Relaxed point defects in CaTe (Fm-3m)

Each is one defect in a periodic cell, named by the atoms that it adds and removes. Nearby atoms may have rearranged, and its site needn't be the most stable one. Unless it was free, the lattice is the bulk crystal's, which may come from another functional.

Br in place of one Te atom (BrCa64Te63, charge +1), relaxed in r2SCAN+rVV10:
128
Lattice="-12.6959 0 12.6959 0 12.6959 12.6959 -12.6959 12.6959 0" pbc="T T T"
Ca -6.347 6.349 -0.001
Te -3.189 3.174 3.174
Ca -0.078 3.174 3.172
Te -6.345 6.351 3.174
Ca -3.175 6.351 3.174
Te -9.522 9.51 3.174
Ca -6.345 9.521 3.174
Ca -9.521 12.625 3.173
Te -12.665 12.728 3.173
Ca -6.347 0 6.348
Ca -12.696 6.349 6.348
Ca -6.347 6.349 6.348
Te -3.169 6.346 6.345
Te -12.693 9.526 6.345
Te -6.35 9.526 6.346
Te -15.865 12.699 6.345
Te -9.521 12.728 6.317
Te -12.664 15.87 6.316
Te -6.345 3.175 6.35
Ca -3.175 3.174 6.351
Te -9.522 6.351 6.35
Ca -0.005 6.354 6.353
Ca -15.869 9.523 6.35
Ca -9.521 9.521 6.35
Ca -3.173 9.522 6.35
Ca -12.701 12.691 6.353
Ca -6.342 12.691 6.353
Ca -9.521 15.87 6.427
Te -9.521 3.174 9.509
Ca -6.345 3.174 9.52
Te -12.694 6.346 9.526
Te -6.35 6.346 9.526
Ca -15.87 6.351 9.522
Ca -9.521 6.351 9.52
Ca -3.174 6.351 9.522
Ca -19.041 9.522 9.522
Te -15.87 9.522 9.522
Ca -12.698 9.523 9.521
Te -9.522 9.522 9.521
Ca -6.345 9.522 9.522
Te -3.174 9.522 9.522
Ca -0.002 9.522 9.521
Te -19.045 12.698 9.526
Ca -15.869 12.694 9.521
Te -12.693 12.699 9.517
Ca -9.521 12.693 9.523
Te -6.35 12.698 9.517
Ca -3.174 12.693 9.522
Te -15.869 15.87 9.521
Ca -12.699 15.87 9.524
Te -9.522 15.87 9.537
Ca -6.345 15.87 9.523
Te -12.693 19.042 9.517
Ca -9.522 19.047 9.524
Ca -9.522 3.174 12.626
Te -12.665 3.175 12.726
Te -15.866 6.346 12.698
Te -9.522 6.318 12.727
Ca -12.701 6.354 12.69
Ca -6.342 6.353 12.69
Te -19.046 9.526 12.698
Ca -15.87 9.523 12.693
Te -12.693 9.518 12.698
Ca -9.521 9.524 12.693
Te -6.35 9.518 12.698
Ca -3.174 9.522 12.693
Te -22.217 12.727 12.726
Ca -19.038 12.691 12.69
Te -15.873 12.698 12.698
Ca -12.696 12.696 12.695
Te -9.522 12.694 12.693
Ca -6.348 12.696 12.695
Te -3.17 12.698 12.698
Ca -0.005 12.691 12.69
Te -19.074 15.87 12.726
Ca -15.868 15.87 12.693
Te -12.698 15.87 12.693
Ca -9.521 15.87 12.71
Te -6.345 15.87 12.693
Ca -3.175 15.87 12.693
Te -15.874 19.042 12.698
Ca -12.696 19.045 12.695
Te -9.522 19.046 12.693
Te -12.694 22.222 12.698
Ca -9.522 22.217 12.693
Te -12.664 6.317 15.869
Ca -9.521 6.426 15.869
Te -15.87 9.522 15.87
Ca -12.699 9.524 15.869
Te -9.522 9.537 15.87
Ca -6.345 9.524 15.87
Te -19.074 12.727 15.869
Ca -15.868 12.694 15.869
Te -12.698 12.694 15.87
Ca -9.522 12.71 15.87
Te -6.345 12.694 15.87
Ca -3.176 12.693 15.869
Br -22.211 15.865 15.86
Ca -18.971 15.87 15.869
Te -15.857 15.87 15.869
Ca -12.684 15.87 15.87
Te -9.522 15.87 15.871
Ca -6.362 15.87 15.869
Te -19.075 19.013 15.87
Ca -15.868 19.047 15.869
Te -12.698 19.046 15.87
Ca -9.522 19.032 15.87
Te -15.869 22.218 15.87
Ca -12.698 22.216 15.869
Te -12.693 9.518 19.041
Ca -9.521 9.524 19.047
Te -15.874 12.698 19.042
Ca -12.696 12.696 19.044
Te -9.522 12.694 19.046
Te -19.075 15.87 19.012
Ca -15.868 15.87 19.046
Te -12.698 15.87 19.046
Ca -9.522 15.87 19.032
Te -22.217 19.013 19.012
Ca -19.038 19.05 19.049
Te -15.874 19.042 19.042
Te -19.046 22.214 19.042
Te -12.694 12.698 22.222
Ca -9.522 12.694 22.216
Te -15.87 15.87 22.217
Ca -12.698 15.87 22.216
Te -19.046 19.042 22.213
Te -22.218 22.218 22.218

Br in place of one Te atom (BrCa27Te26, charge +1), relaxed in HSE06:
54
Lattice="9.5219 0 -9.5219 0 9.5219 -9.5219 9.5219 9.5219 0" pbc="T T T"
Ca 9.522 6.353 -15.871
Ca 6.355 9.52 -15.871
Te 9.553 9.551 -15.871
Br 12.704 12.688 -15.882
Te 15.845 15.843 -15.87
Ca 9.519 3.176 -12.692
Te 9.528 6.348 -12.699
Ca 6.36 6.353 -12.69
Ca 12.698 6.353 -12.694
Ca 3.177 9.519 -12.692
Te 6.35 9.521 -12.698
Ca 9.521 9.517 -12.693
Te 12.699 9.551 -12.725
Ca 6.354 12.696 -12.696
Te 9.555 12.694 -12.728
Te 15.844 12.697 -12.723
Te 12.702 15.84 -12.725
Ca 12.701 12.694 -12.609
Ca 6.353 3.175 -9.526
Te 9.55 3.176 -9.495
Te 6.35 6.346 -9.523
Te 12.697 6.322 -9.496
Ca 3.178 6.351 -9.525
Ca 9.518 6.354 -9.531
Te 3.177 9.548 -9.495
Ca 6.357 9.515 -9.528
Te 9.526 9.522 -9.523
Ca 12.698 9.521 -9.527
Te 15.87 9.525 -9.523
Te 6.324 12.696 -9.496
Ca 9.523 12.695 -9.528
Te 12.699 12.698 -9.503
Te 9.526 15.869 -9.521
Ca 9.436 3.173 -6.353
Ca 6.353 6.35 -6.35
Te 9.553 6.318 -6.353
Ca 9.52 9.517 -6.351
Ca 3.175 3.178 -6.346
Te 6.332 3.174 -6.35
Te 3.177 6.336 -6.348
Ca 12.698 6.43 -6.35
Ca 3.175 9.445 -6.348
Te 6.322 9.547 -6.349
Te 12.698 9.54 -6.349
Ca 6.425 12.695 -6.345
Te 9.537 12.696 -6.349
Te 3.175 3.175 -3.187
Te 6.347 6.349 -3.177
Ca 9.52 6.352 -3.173
Ca 6.355 9.517 -3.169
Te 9.525 9.524 -3.177
Ca 3.172 3.174 -0.073
Ca 6.354 6.355 -0.007
Ca 9.517 9.518 -0.007
